Relaxed surfaces of Ta3Nb13 (Amm2)

Miller indices refer to the conventional cell with roughly a = 6.6 Å, b = 9.4 Å, c = 9.4 Å. A slab's termination, or an adsorbate's site, needn't be the most stable one. Unless it was free, the lattice is the bulk crystal's, which may come from another functional.

A (001) slab (26 Nb and 6 Ta atoms), relaxed in RPBE with the first 16 atoms held:
32
Lattice="6.6622 0 0 0 9.4235 0 0 0 21.9783" pbc="T T F"
Ta 1.684 0 6.325
Ta 4.978 0 6.325
Nb 0 2.337 6.334
Nb 3.331 2.357 6.31
Nb 1.664 4.712 6.332
Nb 4.998 4.712 6.332
Nb 0 7.086 6.334
Nb 3.331 7.067 6.31
Ta 0 0 8.563
Nb 3.331 0 8.565
Nb 1.667 2.359 8.558
Nb 4.995 2.359 8.558
Nb 0 4.712 8.554
Nb 3.331 4.712 8.553
Nb 1.667 7.065 8.558
Nb 4.995 7.065 8.558
Nb 1.669 0 10.943
Nb 4.993 0 10.943
Nb 0 2.352 10.927
Nb 3.331 2.356 10.933
Ta 1.671 4.712 10.928
Ta 4.991 4.712 10.928
Nb 0 7.071 10.927
Nb 3.331 7.068 10.933
Nb 0 0 13.152
Nb 3.331 0 13.158
Nb 1.667 2.374 13.155
Nb 4.996 2.374 13.155
Ta 0 4.712 13.165
Nb 3.331 4.712 13.2
Nb 1.667 7.049 13.155
Nb 4.996 7.049 13.155

A (001) slab with H added as an adsorbate (1 H, 26 Nb and 6 Ta atoms), relaxed in RPBE with the first 16 atoms held:
33
Lattice="6.6622 0 0 0 9.4235 0 0 0 21.9783" pbc="T T F"
Nb 0 0 6.34
Nb 3.331 0 6.336
Nb 1.667 2.375 6.336
Nb 4.995 2.375 6.336
Ta 0 4.712 6.322
Nb 3.331 4.712 6.299
Nb 1.667 7.049 6.336
Nb 4.995 7.049 6.336
Nb 1.668 0 8.559
Nb 4.994 0 8.559
Nb 0 2.35 8.562
Nb 3.331 2.35 8.563
Ta 1.667 4.712 8.565
Ta 4.995 4.712 8.565
Nb 0 7.074 8.562
Nb 3.331 7.073 8.563
Nb 3.332 0.005 10.92
Ta 6.661 0.005 10.917
Nb 1.667 2.37 10.938
Nb 4.993 2.365 10.908
Nb 3.334 4.707 10.948
Nb 6.659 4.708 10.945
Nb 1.668 7.063 10.93
Nb 4.994 7.064 10.94
Ta 4.979 0.012 13.141
Ta 1.675 9.417 13.143
Nb 0.005 2.358 13.198
Nb 3.324 2.373 13.211
Nb 1.664 4.745 13.154
Nb 5.002 4.682 13.153
Nb 3.345 7.065 13.173
Nb 6.648 7.091 13.153
H 1.662 1.688 14.243

A (001) slab with H added as an adsorbate (1 H, 26 Nb and 6 Ta atoms), relaxed in RPBE with the first 16 atoms held:
33
Lattice="6.6622 0 0 0 9.4235 0 0 0 21.9783" pbc="T T F"
Ta 1.684 0 6.325
Ta 4.978 0 6.325
Nb 0 2.337 6.334
Nb 3.331 2.357 6.31
Nb 1.664 4.712 6.332
Nb 4.998 4.712 6.332
Nb 0 7.086 6.334
Nb 3.331 7.067 6.31
Ta 0 0 8.563
Nb 3.331 0 8.565
Nb 1.667 2.359 8.558
Nb 4.995 2.359 8.558
Nb 0 4.712 8.554
Nb 3.331 4.712 8.553
Nb 1.667 7.065 8.558
Nb 4.995 7.065 8.558
Nb 1.67 0.006 10.941
Nb 4.992 0.006 10.941
Nb 0 2.342 10.93
Nb 3.331 2.348 10.906
Ta 1.675 4.706 10.917
Ta 4.987 4.706 10.917
Nb 0 7.067 10.922
Nb 3.331 7.07 10.937
Nb 3.331 0.03 13.146
Ta 0 4.715 13.144
Nb 1.679 7.05 13.148
Nb 4.983 7.05 13.148
Nb 0 9.385 13.141
Nb 1.66 2.345 13.189
Nb 5.003 2.345 13.189
Nb 3.331 4.717 13.175
H 0 3.017 14.233

A (001) slab with H added as an adsorbate (1 H, 26 Nb and 6 Ta atoms), relaxed in RPBE with the first 16 atoms held:
33
Lattice="6.6622 0 0 0 9.4235 0 0 0 21.9783" pbc="T T F"
Nb 0 0 6.34
Nb 3.331 0 6.336
Nb 1.667 2.375 6.336
Nb 4.995 2.375 6.336
Ta 0 4.712 6.322
Nb 3.331 4.712 6.299
Nb 1.667 7.049 6.336
Nb 4.995 7.049 6.336
Nb 1.668 0 8.559
Nb 4.994 0 8.559
Nb 0 2.35 8.562
Nb 3.331 2.35 8.563
Ta 1.667 4.712 8.565
Ta 4.995 4.712 8.565
Nb 0 7.074 8.562
Nb 3.331 7.073 8.563
Nb 1.668 2.352 10.926
Nb 4.995 2.352 10.926
Nb 0 4.713 10.945
Nb 3.331 4.717 10.943
Nb 1.666 7.069 10.933
Nb 4.996 7.069 10.933
Ta 0 9.421 10.904
Nb 3.331 9.418 10.934
Nb 0 2.319 13.125
Nb 0 7.103 13.143
Nb 3.331 2.379 13.17
Nb 1.645 4.717 13.161
Nb 5.017 4.717 13.161
Nb 3.331 7.018 13.154
Ta 1.69 9.421 13.192
Ta 4.972 9.421 13.192
H 3.331 0.636 14.258

A (001) slab with Cl added as an adsorbate (1 Cl, 26 Nb and 6 Ta atoms), relaxed in RPBE with the first 16 atoms held:
33
Lattice="6.6622 0 0 0 9.4235 0 0 0 21.9783" pbc="T T F"
Ta 1.684 0 6.325
Ta 4.978 0 6.325
Nb 0 2.337 6.334
Nb 3.331 2.357 6.31
Nb 1.664 4.712 6.332
Nb 4.998 4.712 6.332
Nb 0 7.086 6.334
Nb 3.331 7.067 6.31
Ta 0 0 8.563
Nb 3.331 0 8.565
Nb 1.667 2.359 8.558
Nb 4.995 2.359 8.558
Nb 0 4.712 8.554
Nb 3.331 4.712 8.553
Nb 1.667 7.065 8.558
Nb 4.995 7.065 8.558
Nb 1.669 0.004 10.947
Nb 4.995 0.001 10.936
Nb 3.338 2.36 10.933
Nb 6.656 2.357 10.924
Ta 1.665 4.709 10.867
Nb 3.333 7.068 10.928
Nb 6.658 7.072 10.919
Ta 4.992 4.714 10.96
Nb 4.998 2.321 13.138
Nb 1.665 2.395 13.122
Nb 1.665 7.051 13.079
Nb 6.646 0.001 13.156
Ta 0.066 4.705 13.212
Nb 3.248 4.7 13.237
Nb 4.993 7.112 13.184
Nb 3.356 9.42 13.154
Cl 5.032 5.133 15.089

A (001) slab with Cl added as an adsorbate (1 Cl, 26 Nb and 6 Ta atoms), relaxed in RPBE with the first 16 atoms held:
33
Lattice="6.6622 0 0 0 9.4235 0 0 0 21.9783" pbc="T T F"
Nb 0 0 6.34
Nb 3.331 0 6.336
Nb 1.667 2.375 6.336
Nb 4.995 2.375 6.336
Ta 0 4.712 6.322
Nb 3.331 4.712 6.299
Nb 1.667 7.049 6.336
Nb 4.995 7.049 6.336
Nb 1.668 0 8.559
Nb 4.994 0 8.559
Nb 0 2.35 8.562
Nb 3.331 2.35 8.563
Ta 1.667 4.712 8.565
Ta 4.995 4.712 8.565
Nb 0 7.074 8.562
Nb 3.331 7.073 8.563
Nb 1.673 2.36 10.93
Nb 4.99 2.36 10.93
Nb 0 4.716 10.95
Nb 3.331 4.713 10.944
Nb 1.675 7.069 10.935
Nb 4.987 7.069 10.935
Ta 0 9.422 10.867
Nb 3.331 0.001 10.971
Nb 0 2.345 13.088
Nb 0 7.1 13.126
Nb 3.331 2.412 13.205
Nb 1.687 4.709 13.164
Nb 4.975 4.709 13.164
Nb 3.331 7.012 13.169
Ta 1.589 9.415 13.211
Ta 5.073 9.415 13.211
Cl 3.331 0.358 15.081

A (001) slab with Cl added as an adsorbate (1 Cl, 26 Nb and 6 Ta atoms), relaxed in RPBE with the first 16 atoms held:
33
Lattice="6.6622 0 0 0 9.4235 0 0 0 21.9783" pbc="T T F"
Ta 1.684 0 6.325
Ta 4.978 0 6.325
Nb 0 2.337 6.334
Nb 3.331 2.357 6.31
Nb 1.664 4.712 6.332
Nb 4.998 4.712 6.332
Nb 0 7.086 6.334
Nb 3.331 7.067 6.31
Ta 0 0 8.563
Nb 3.331 0 8.565
Nb 1.667 2.359 8.558
Nb 4.995 2.359 8.558
Nb 0 4.712 8.554
Nb 3.331 4.712 8.553
Nb 1.667 7.065 8.558
Nb 4.995 7.065 8.558
Nb 4.996 0 10.942
Nb 3.339 2.357 10.934
Nb 6.655 2.354 10.925
Ta 1.665 4.712 10.856
Nb 3.339 7.066 10.934
Nb 6.655 7.07 10.925
Nb 1.67 0 10.951
Ta 4.992 4.712 10.954
Nb 1.666 2.387 13.1
Nb 1.666 7.036 13.1
Nb 3.365 0 13.153
Nb 6.642 0 13.156
Nb 4.996 2.331 13.173
Ta 0.076 4.712 13.201
Nb 3.238 4.712 13.227
Nb 4.996 7.093 13.173
Cl 5.029 4.712 15.087

A (001) slab with Cl added as an adsorbate (1 Cl, 26 Nb and 6 Ta atoms), relaxed in RPBE with the first 16 atoms held:
33
Lattice="6.6622 0 0 0 9.4235 0 0 0 21.9783" pbc="T T F"
Ta 1.684 0 6.325
Ta 4.978 0 6.325
Nb 0 2.337 6.334
Nb 3.331 2.357 6.31
Nb 1.664 4.712 6.332
Nb 4.998 4.712 6.332
Nb 0 7.086 6.334
Nb 3.331 7.067 6.31
Ta 0 0 8.563
Nb 3.331 0 8.565
Nb 1.667 2.359 8.558
Nb 4.995 2.359 8.558
Nb 0 4.712 8.554
Nb 3.331 4.712 8.553
Nb 1.667 7.065 8.558
Nb 4.995 7.065 8.558
Nb 1.664 0 10.944
Nb 4.999 0 10.944
Nb 3.331 2.349 10.907
Nb 0 2.365 10.939
Ta 1.678 4.712 10.929
Ta 4.984 4.712 10.929
Nb 0 7.059 10.939
Nb 3.331 7.075 10.907
Nb 3.331 0 13.149
Nb 1.668 2.348 13.124
Nb 4.994 2.348 13.124
Nb 3.331 4.712 13.111
Nb 1.668 7.075 13.124
Nb 4.994 7.075 13.124
Nb 0 0 13.152
Ta 0 4.712 13.42
Cl 0 4.712 15.775

A (010) slab (26 Nb and 6 Ta atoms), relaxed in RPBE with the first 16 atoms held:
32
Lattice="6.6622 0 0 0 9.4273 0 0 0 21.9738" pbc="T T F"
Nb 1.662 0.021 6.347
Nb 5 0.021 6.347
Nb 0 2.374 6.317
Nb 3.331 2.355 6.299
Nb 1.679 4.693 6.326
Nb 4.983 4.693 6.326
Nb 3.331 7.068 6.333
Nb 0 7.044 6.357
Ta 1.667 2.353 8.562
Ta 4.995 2.353 8.562
Ta 0 4.716 8.562
Nb 3.331 4.718 8.562
Nb 1.668 7.072 8.562
Nb 4.994 7.072 8.562
Nb 0 9.42 8.562
Nb 3.331 9.419 8.562
Nb 1.671 0.004 10.931
Nb 4.991 0.004 10.931
Nb 0 2.358 10.942
Nb 3.331 2.357 10.946
Nb 1.67 4.707 10.939
Nb 4.992 4.707 10.939
Nb 0 7.065 10.922
Nb 3.331 7.067 10.927
Ta 0 0 13.144
Nb 3.331 0 13.187
Nb 1.667 2.355 13.172
Nb 4.995 2.355 13.172
Nb 0 4.714 13.172
Nb 3.331 4.714 13.179
Ta 1.667 7.067 13.151
Ta 4.995 7.067 13.151

A (010) slab with H added as an adsorbate (1 H, 26 Nb and 6 Ta atoms), relaxed in RPBE with the first 16 atoms held:
33
Lattice="6.6622 0 0 0 9.4273 0 0 0 21.9738" pbc="T T F"
Nb 1.662 0.021 6.347
Nb 5 0.021 6.347
Nb 0 2.374 6.317
Nb 3.331 2.355 6.299
Nb 1.679 4.693 6.326
Nb 4.983 4.693 6.326
Nb 3.331 7.068 6.333
Nb 0 7.044 6.357
Ta 1.667 2.353 8.562
Ta 4.995 2.353 8.562
Ta 0 4.716 8.562
Nb 3.331 4.718 8.562
Nb 1.668 7.072 8.562
Nb 4.994 7.072 8.562
Nb 0 9.42 8.562
Nb 3.331 9.419 8.562
Nb 1.671 0.005 10.935
Nb 4.991 0.005 10.925
Nb 0.002 2.364 10.94
Nb 3.328 2.361 10.945
Nb 1.67 4.703 10.913
Nb 4.994 4.698 10.941
Nb 0.002 7.06 10.915
Nb 3.328 7.063 10.919
Ta 1.669 7.059 13.129
Ta 4.993 7.075 13.133
Ta 0.012 9.425 13.138
Nb 3.315 0.006 13.176
Nb 4.995 2.323 13.165
Nb 1.665 2.383 13.16
Nb 3.341 4.695 13.207
Nb 6.654 4.695 13.21
H 4.997 5.39 14.243

A (010) slab with H added as an adsorbate (1 H, 26 Nb and 6 Ta atoms), relaxed in RPBE with the first 16 atoms held:
33
Lattice="6.6622 0 0 0 9.4273 0 0 0 21.9738" pbc="T T F"
Nb 1.662 0.021 6.347
Nb 5 0.021 6.347
Nb 0 2.374 6.317
Nb 3.331 2.355 6.299
Nb 1.679 4.693 6.326
Nb 4.983 4.693 6.326
Nb 3.331 7.068 6.333
Nb 0 7.044 6.357
Ta 1.667 2.353 8.562
Ta 4.995 2.353 8.562
Ta 0 4.716 8.562
Nb 3.331 4.718 8.562
Nb 1.668 7.072 8.562
Nb 4.994 7.072 8.562
Nb 0 9.42 8.562
Nb 3.331 9.419 8.562
Nb 0 2.36 10.934
Nb 3.331 2.361 10.948
Nb 1.673 4.713 10.938
Nb 4.989 4.713 10.938
Nb 0 7.055 10.928
Nb 3.331 7.063 10.912
Nb 1.672 9.426 10.924
Nb 4.99 9.426 10.924
Ta 0 0.009 13.133
Nb 3.331 0.01 13.16
Nb 1.681 2.357 13.165
Nb 4.981 2.357 13.165
Nb 0 4.665 13.157
Nb 3.331 4.738 13.16
Ta 1.648 7.055 13.183
Ta 5.014 7.055 13.183
H 0 7.74 14.235

A (010) slab with Cl added as an adsorbate (1 Cl, 26 Nb and 6 Ta atoms), relaxed in RPBE with the first 16 atoms held:
33
Lattice="6.6622 0 0 0 9.4273 0 0 0 21.9738" pbc="T T F"
Nb 1.662 0.021 6.347
Nb 5 0.021 6.347
Nb 0 2.374 6.317
Nb 3.331 2.355 6.299
Nb 1.679 4.693 6.326
Nb 4.983 4.693 6.326
Nb 3.331 7.068 6.333
Nb 0 7.044 6.357
Ta 1.667 2.353 8.562
Ta 4.995 2.353 8.562
Ta 0 4.716 8.562
Nb 3.331 4.718 8.562
Nb 1.668 7.072 8.562
Nb 4.994 7.072 8.562
Nb 0 9.42 8.562
Nb 3.331 9.419 8.562
Nb 1.676 0.001 10.925
Nb 4.986 0.001 10.925
Nb 0 2.358 10.945
Nb 3.331 2.357 10.941
Nb 1.676 4.71 10.939
Nb 4.986 4.71 10.939
Nb 0 7.059 10.86
Nb 3.331 7.064 10.969
Ta 0 0.004 13.082
Nb 0 4.714 13.143
Nb 3.331 0.051 13.207
Nb 1.689 2.347 13.171
Nb 4.974 2.347 13.171
Nb 3.331 4.659 13.165
Ta 1.575 7.051 13.2
Ta 5.087 7.051 13.2
Cl 3.331 7.401 15.061

A (010) slab with Cl added as an adsorbate (1 Cl, 26 Nb and 6 Ta atoms), relaxed in RPBE with the first 16 atoms held:
33
Lattice="6.6622 0 0 0 9.4273 0 0 0 21.9738" pbc="T T F"
Nb 1.662 0.021 6.347
Nb 5 0.021 6.347
Nb 0 2.374 6.317
Nb 3.331 2.355 6.299
Nb 1.679 4.693 6.326
Nb 4.983 4.693 6.326
Nb 3.331 7.068 6.333
Nb 0 7.044 6.357
Ta 1.667 2.353 8.562
Ta 4.995 2.353 8.562
Ta 0 4.716 8.562
Nb 3.331 4.718 8.562
Nb 1.668 7.072 8.562
Nb 4.994 7.072 8.562
Nb 0 9.42 8.562
Nb 3.331 9.419 8.562
Nb 3.33 2.357 10.941
Nb 6.659 2.36 10.934
Nb 1.67 4.706 10.939
Nb 4.993 4.714 10.93
Nb 3.335 7.071 10.924
Nb 6.658 7.067 10.917
Nb 1.664 9.421 10.877
Nb 4.992 0.007 10.97
Nb 1.664 2.36 13.098
Ta 4.999 7.036 13.12
Ta 1.661 7.083 13.133
Nb 4.992 2.426 13.205
Nb 3.351 4.711 13.165
Nb 6.649 4.714 13.173
Ta 0.062 9.413 13.207
Nb 3.249 9.407 13.236
Cl 5.041 0.51 15.088

A (111) slab (26 Nb and 6 Ta atoms), relaxed in RPBE with the first 16 atoms held:
32
Lattice="6.6648 0 0 0.0027 9.4236 0 0 0 21.9744" pbc="T T F"
Nb 3.336 0.001 6.318
Nb 5.001 2.362 6.308
Nb 3.353 4.718 6.308
Nb 6.655 4.717 6.31
Nb 1.675 7.05 6.34
Nb 5.004 7.068 6.314
Ta 0.007 0.001 6.355
Ta 1.673 2.38 6.364
Nb 1.672 0.004 8.561
Nb 5 0.004 8.563
Nb 3.34 2.357 8.562
Nb 6.665 2.357 8.562
Ta 1.672 4.715 8.557
Nb 5.002 4.716 8.556
Nb 3.341 7.074 8.556
Nb 6.665 7.074 8.556
Nb 3.344 0.001 10.931
Nb 6.658 0.001 10.928
Nb 1.674 2.363 10.932
Nb 4.998 2.36 10.938
Nb 3.344 4.714 10.937
Ta 6.661 4.714 10.931
Ta 1.674 7.066 10.925
Nb 4.999 7.067 10.935
Nb 0.007 2.382 13.143
Ta 1.665 9.404 13.112
Nb 5.006 0 13.174
Nb 3.331 2.359 13.168
Nb 1.683 4.735 13.159
Nb 4.99 4.715 13.186
Nb 6.655 7.046 13.163
Nb 3.348 7.065 13.185

A (111) slab with H added as an adsorbate (1 H, 26 Nb and 6 Ta atoms), relaxed in RPBE with the first 16 atoms held:
33
Lattice="6.6648 0 0 0.0027 9.4236 0 0 0 21.9744" pbc="T T F"
Nb 5.005 0.003 6.317
Nb 0.006 2.382 6.345
Nb 3.335 2.36 6.322
Nb 1.685 4.733 6.328
Nb 4.991 4.715 6.307
Nb 6.654 7.049 6.325
Nb 3.351 7.066 6.305
Ta 1.668 9.406 6.372
Nb 3.339 0.006 8.563
Nb 6.663 0.006 8.562
Nb 1.672 2.356 8.56
Nb 5 2.355 8.56
Ta 0.001 4.712 8.557
Nb 3.34 4.711 8.556
Ta 1.672 7.073 8.559
Nb 5.002 7.074 8.56
Nb 3.348 2.358 10.922
Nb 6.66 2.362 10.916
Ta 1.675 4.719 10.922
Nb 4.999 4.721 10.939
Nb 3.345 7.073 10.936
Nb 6.661 7.072 10.929
Nb 1.677 9.414 10.932
Nb 5 9.421 10.917
Ta 1.669 2.388 13.114
Nb 1.673 7.016 13.14
Nb 5.007 2.37 13.151
Nb 3.364 4.718 13.172
Nb 6.65 4.727 13.176
Nb 5.002 7.098 13.157
Ta 0.025 9.416 13.168
Nb 3.324 9.408 13.205
H 1.633 0.695 14.218

A (111) slab with H added as an adsorbate (1 H, 26 Nb and 6 Ta atoms), relaxed in RPBE with the first 16 atoms held:
33
Lattice="6.6648 0 0 0.0027 9.4236 0 0 0 21.9744" pbc="T T F"
Nb 5.005 0.003 6.317
Nb 0.006 2.382 6.345
Nb 3.335 2.36 6.322
Nb 1.685 4.733 6.328
Nb 4.991 4.715 6.307
Nb 6.654 7.049 6.325
Nb 3.351 7.066 6.305
Ta 1.668 9.406 6.372
Nb 3.339 0.006 8.563
Nb 6.663 0.006 8.562
Nb 1.672 2.356 8.56
Nb 5 2.355 8.56
Ta 0.001 4.712 8.557
Nb 3.34 4.711 8.556
Ta 1.672 7.073 8.559
Nb 5.002 7.074 8.56
Nb 3.344 2.365 10.932
Nb 6.661 2.368 10.914
Ta 1.676 4.726 10.928
Nb 4.997 4.723 10.937
Nb 3.345 7.064 10.916
Nb 6.663 7.058 10.936
Nb 1.678 9.419 10.92
Nb 4.995 9.422 10.93
Ta 0.006 0.013 13.123
Nb 3.33 0.014 13.149
Ta 1.68 2.386 13.116
Nb 4.99 2.369 13.17
Nb 3.348 4.744 13.17
Nb 6.659 4.69 13.171
Nb 1.661 7.03 13.187
Nb 5.014 7.05 13.203
H 0.011 7.75 14.225

A (111) slab with H added as an adsorbate (1 H, 26 Nb and 6 Ta atoms), relaxed in RPBE with the first 16 atoms held:
33
Lattice="6.6648 0 0 0.0027 9.4236 0 0 0 21.9744" pbc="T T F"
Nb 5.005 0.003 6.317
Nb 0.006 2.382 6.345
Nb 3.335 2.36 6.322
Nb 1.685 4.733 6.328
Nb 4.991 4.715 6.307
Nb 6.654 7.049 6.325
Nb 3.351 7.066 6.305
Ta 1.668 9.406 6.372
Nb 3.339 0.006 8.563
Nb 6.663 0.006 8.562
Nb 1.672 2.356 8.56
Nb 5 2.355 8.56
Ta 0.001 4.712 8.557
Nb 3.34 4.711 8.556
Ta 1.672 7.073 8.559
Nb 5.002 7.074 8.56
Nb 1.676 0 10.927
Nb 4.997 0.008 10.93
Nb 3.345 2.367 10.929
Nb 6.662 2.37 10.923
Ta 1.677 4.713 10.904
Nb 5.001 4.714 10.941
Nb 3.343 7.06 10.932
Nb 6.665 7.058 10.928
Ta 0.024 0.008 13.127
Ta 1.672 2.395 13.115
Nb 1.675 7.032 13.125
Nb 3.316 0.014 13.164
Nb 5.004 2.325 13.16
Nb 3.358 4.71 13.213
Nb 6.654 4.709 13.212
Nb 5.001 7.088 13.162
H 5.006 5.358 14.266

A (111) slab with Cl added as an adsorbate (1 Cl, 26 Nb and 6 Ta atoms), relaxed in RPBE with the first 16 atoms held:
33
Lattice="6.6648 0 0 0.0027 9.4236 0 0 0 21.9744" pbc="T T F"
Nb 5.005 0.003 6.317
Nb 0.006 2.382 6.345
Nb 3.335 2.36 6.322
Nb 1.685 4.733 6.328
Nb 4.991 4.715 6.307
Nb 6.654 7.049 6.325
Nb 3.351 7.066 6.305
Ta 1.668 9.406 6.372
Nb 3.339 0.006 8.563
Nb 6.663 0.006 8.562
Nb 1.672 2.356 8.56
Nb 5 2.355 8.56
Ta 0.001 4.712 8.557
Nb 3.34 4.711 8.556
Ta 1.672 7.073 8.559
Nb 5.002 7.074 8.56
Nb 1.675 0.003 10.934
Nb 4.997 0.004 10.934
Nb 3.353 2.365 10.929
Nb 6.656 2.37 10.924
Ta 1.679 4.712 10.873
Nb 3.346 7.068 10.935
Nb 6.663 7.065 10.931
Nb 5 4.721 10.971
Ta 6.661 0.006 13.132
Ta 1.674 2.397 13.107
Nb 1.677 7.047 13.089
Nb 3.35 0.007 13.171
Nb 5.004 2.315 13.17
Nb 0.069 4.707 13.232
Nb 3.276 4.706 13.237
Nb 5.002 7.126 13.213
Cl 5.01 5.192 15.105

A (111) slab with Cl added as an adsorbate (1 Cl, 26 Nb and 6 Ta atoms), relaxed in RPBE with the first 16 atoms held:
33
Lattice="6.6648 0 0 0.0027 9.4236 0 0 0 21.9744" pbc="T T F"
Nb 5.005 0.003 6.317
Nb 0.006 2.382 6.345
Nb 3.335 2.36 6.322
Nb 1.685 4.733 6.328
Nb 4.991 4.715 6.307
Nb 6.654 7.049 6.325
Nb 3.351 7.066 6.305
Ta 1.668 9.406 6.372
Nb 3.339 0.006 8.563
Nb 6.663 0.006 8.562
Nb 1.672 2.356 8.56
Nb 5 2.355 8.56
Ta 0.001 4.712 8.557
Nb 3.34 4.711 8.556
Ta 1.672 7.073 8.559
Nb 5.002 7.074 8.56
Nb 3.347 2.36 10.924
Nb 6.656 2.365 10.917
Ta 1.675 4.72 10.937
Nb 5 4.719 10.935
Nb 3.35 7.074 10.939
Nb 6.657 7.071 10.932
Nb 1.67 9.42 10.864
Nb 4.997 0.001 10.975
Ta 1.668 2.384 13.063
Nb 1.67 7.069 13.126
Nb 4.997 2.418 13.207
Nb 3.372 4.709 13.18
Nb 6.645 4.716 13.184
Nb 5.004 7.023 13.161
Ta 0.083 9.413 13.194
Nb 3.245 9.407 13.223
Cl 5.037 0.408 15.069

A (001) slab with N added as an adsorbate (1 N, 26 Nb and 6 Ta atoms), relaxed in RPBE with the first 16 atoms held:
33
Lattice="6.6622 0 0 0 9.4235 0 0 0 21.9783" pbc="T T F"
Nb 0 0 6.34
Nb 3.331 0 6.336
Nb 1.667 2.375 6.336
Nb 4.995 2.375 6.336
Ta 0 4.712 6.322
Nb 3.331 4.712 6.299
Nb 1.667 7.049 6.336
Nb 4.995 7.049 6.336
Nb 1.668 0 8.559
Nb 4.994 0 8.559
Nb 0 2.35 8.562
Nb 3.331 2.35 8.563
Ta 1.667 4.712 8.565
Ta 4.995 4.712 8.565
Nb 0 7.074 8.562
Nb 3.331 7.073 8.563
Ta 0 0.011 10.912
Nb 3.331 0.009 10.896
Nb 0 4.723 10.92
Nb 1.669 7.071 10.927
Nb 4.993 7.071 10.927
Nb 1.675 2.369 10.96
Nb 4.988 2.369 10.96
Nb 3.331 4.73 10.961
Nb 0 2.395 13.079
Ta 1.732 0.021 13.236
Ta 4.93 0.021 13.236
Nb 1.627 4.806 13.191
Nb 5.036 4.806 13.191
Nb 0 7.012 13.183
Nb 3.331 7.029 13.151
Nb 3.331 2.573 13.318
N 3.331 0.729 14.224

A (001) slab with N added as an adsorbate (1 N, 26 Nb and 6 Ta atoms), relaxed in RPBE with the first 16 atoms held:
33
Lattice="6.6622 0 0 0 9.4235 0 0 0 21.9783" pbc="T T F"
Nb 0 0 6.34
Nb 3.331 0 6.336
Nb 1.667 2.375 6.336
Nb 4.995 2.375 6.336
Ta 0 4.712 6.322
Nb 3.331 4.712 6.299
Nb 1.667 7.049 6.336
Nb 4.995 7.049 6.336
Nb 1.668 0 8.559
Nb 4.994 0 8.559
Nb 0 2.35 8.562
Nb 3.331 2.35 8.563
Ta 1.667 4.712 8.565
Ta 4.995 4.712 8.565
Nb 0 7.074 8.562
Nb 3.331 7.073 8.563
Nb 4.991 2.345 10.912
Nb 1.665 2.353 10.899
Nb 3.329 4.706 10.941
Nb 6.656 4.706 10.937
Nb 4.991 7.053 10.906
Ta 0.008 9.418 10.949
Nb 3.322 9.416 10.948
Nb 1.663 7.047 10.952
Nb 1.658 4.747 13.146
Ta 4.969 9.368 13.104
Nb 0.05 2.33 13.234
Nb 4.993 4.789 13.202
Nb 3.373 6.961 13.209
Nb 6.605 6.987 13.185
Nb 3.256 2.352 13.252
Ta 1.673 9.232 13.284
N 1.65 1.592 14.214

A (010) slab with N added as an adsorbate (1 N, 26 Nb and 6 Ta atoms), relaxed in RPBE with the first 16 atoms held:
33
Lattice="6.6622 0 0 0 9.4273 0 0 0 21.9738" pbc="T T F"
Nb 1.662 0.021 6.347
Nb 5 0.021 6.347
Nb 0 2.374 6.317
Nb 3.331 2.355 6.299
Nb 1.679 4.693 6.326
Nb 4.983 4.693 6.326
Nb 3.331 7.068 6.333
Nb 0 7.044 6.357
Ta 1.667 2.353 8.562
Ta 4.995 2.353 8.562
Ta 0 4.716 8.562
Nb 3.331 4.718 8.562
Nb 1.668 7.072 8.562
Nb 4.994 7.072 8.562
Nb 0 9.42 8.562
Nb 3.331 9.419 8.562
Nb 0 7.064 10.819
Nb 1.669 0.007 10.922
Nb 4.993 0.007 10.922
Nb 0 2.354 10.932
Nb 1.668 4.703 10.934
Nb 4.994 4.703 10.934
Nb 3.331 2.361 10.955
Nb 3.331 7.068 11.007
Nb 3.331 4.766 13.147
Nb 3.331 9.38 13.145
Ta 0 0.14 13.155
Nb 1.707 2.357 13.211
Nb 4.955 2.357 13.211
Nb 0 4.544 13.192
Ta 1.371 7.058 13.244
Ta 5.291 7.058 13.244
N 3.331 7.077 13.437

A (010) slab with N added as an adsorbate (1 N, 26 Nb and 6 Ta atoms), relaxed in RPBE with the first 16 atoms held:
33
Lattice="6.6622 0 0 0 9.4273 0 0 0 21.9738" pbc="T T F"
Nb 1.662 0.021 6.347
Nb 5 0.021 6.347
Nb 0 2.374 6.317
Nb 3.331 2.355 6.299
Nb 1.679 4.693 6.326
Nb 4.983 4.693 6.326
Nb 3.331 7.068 6.333
Nb 0 7.044 6.357
Ta 1.667 2.353 8.562
Ta 4.995 2.353 8.562
Ta 0 4.716 8.562
Nb 3.331 4.718 8.562
Nb 1.668 7.072 8.562
Nb 4.994 7.072 8.562
Nb 0 9.42 8.562
Nb 3.331 9.419 8.562
Nb 3.331 2.377 10.92
Nb 1.671 4.715 10.93
Nb 4.991 4.715 10.93
Nb 0 7.07 10.886
Nb 3.331 7.08 10.911
Nb 1.664 0.012 10.96
Nb 4.998 0.012 10.96
Nb 0 2.373 10.956
Nb 3.331 0.08 13.11
Nb 0 4.674 13.148
Nb 1.704 2.456 13.198
Nb 4.958 2.456 13.198
Nb 3.331 4.663 13.205
Ta 1.615 7.091 13.218
Ta 5.047 7.091 13.218
Ta 0 0.189 13.279
N 0 7.805 14.203

A (010) slab with N added as an adsorbate (1 N, 26 Nb and 6 Ta atoms), relaxed in RPBE with the first 16 atoms held:
33
Lattice="6.6622 0 0 0 9.4273 0 0 0 21.9738" pbc="T T F"
Nb 1.662 0.021 6.347
Nb 5 0.021 6.347
Nb 0 2.374 6.317
Nb 3.331 2.355 6.299
Nb 1.679 4.693 6.326
Nb 4.983 4.693 6.326
Nb 3.331 7.068 6.333
Nb 0 7.044 6.357
Ta 1.667 2.353 8.562
Ta 4.995 2.353 8.562
Ta 0 4.716 8.562
Nb 3.331 4.718 8.562
Nb 1.668 7.072 8.562
Nb 4.994 7.072 8.562
Nb 0 9.42 8.562
Nb 3.331 9.419 8.562
Nb 3.333 2.349 10.939
Nb 6.661 2.352 10.933
Nb 4.99 4.692 10.912
Nb 3.318 7.059 10.948
Nb 1.668 9.425 10.895
Nb 4.989 9.416 10.911
Nb 1.666 4.691 10.955
Nb 0.004 7.059 10.951
Ta 4.978 7 13.089
Nb 1.664 2.389 13.15
Nb 5.001 2.418 13.21
Nb 3.373 4.606 13.207
Nb 6.614 4.611 13.203
Ta 0.047 9.403 13.223
Ta 1.664 6.875 13.282
Nb 3.266 9.415 13.251
N 1.625 8.667 14.209
